Relaxed surfaces of SiSeSc2 (I41/amd)

Miller indices refer to the conventional cell with roughly a = 5.5 Å, c = 10.9 Å. A slab's termination, or an adsorbate's site, needn't be the most stable one. Unless it was free, the lattice is the bulk crystal's, which may come from another functional.

A (100) slab (16 Sc, 8 Se and 8 Si atoms), relaxed in r2SCAN+rVV10:
32
Lattice="5.4502 0 0 0 10.9538 0 0 0 23.0752" pbc="T T F"
Se 0 5.503 7.295
Se 2.725 8.189 7.295
Si 0 0.017 7.37
Si 2.725 2.721 7.37
Sc 2.725 0.017 7.538
Sc 0 2.721 7.538
Sc 2.725 5.393 7.616
Sc 0 8.3 7.616
Sc 2.725 2.79 10.127
Sc 0 5.531 10.129
Sc 2.725 8.162 10.129
Sc 0 10.902 10.127
Se 0 2.743 10.209
Si 2.725 5.48 10.223
Si 0 8.212 10.223
Se 2.725 10.949 10.209
Si 0 0.003 12.852
Sc 2.725 0.054 12.946
Sc 0 2.685 12.946
Si 2.725 2.735 12.852
Sc 2.725 5.426 12.948
Se 0 5.472 12.866
Se 2.725 8.22 12.866
Sc 0 8.267 12.948
Sc 2.725 2.823 15.459
Sc 0 5.494 15.537
Sc 2.725 8.198 15.537
Sc 0 10.87 15.459
Si 2.725 5.494 15.706
Si 0 8.198 15.706
Se 2.725 0.026 15.781
Se 0 2.713 15.781

A (001) slab (12 Sc, 6 Se and 6 Si atoms), relaxed in r2SCAN+rVV10:
24
Lattice="5.4502 0 0 0 5.4502 0 0 0 28.6931" pbc="T T F"
Se 2.725 0 7.386
Si 0 2.725 7.407
Sc 0 0 7.583
Sc 2.725 2.725 7.63
Sc 0 2.725 10.157
Se 0 0 10.252
Sc 2.725 0 10.268
Si 2.725 2.725 10.262
Sc 2.725 2.725 12.936
Si 2.725 0 12.957
Se 0 2.725 12.964
Sc 0 0 13.053
Sc 2.725 0 15.64
Si 0 0 15.736
Se 2.725 2.725 15.729
Sc 0 2.725 15.757
Sc 0 0 18.425
Se 2.725 0 18.441
Si 0 2.725 18.431
Sc 2.725 2.725 18.536
Sc 2.725 0 21.11
Sc 0 2.725 21.063
Se 0 0 21.307
Si 2.725 2.725 21.286
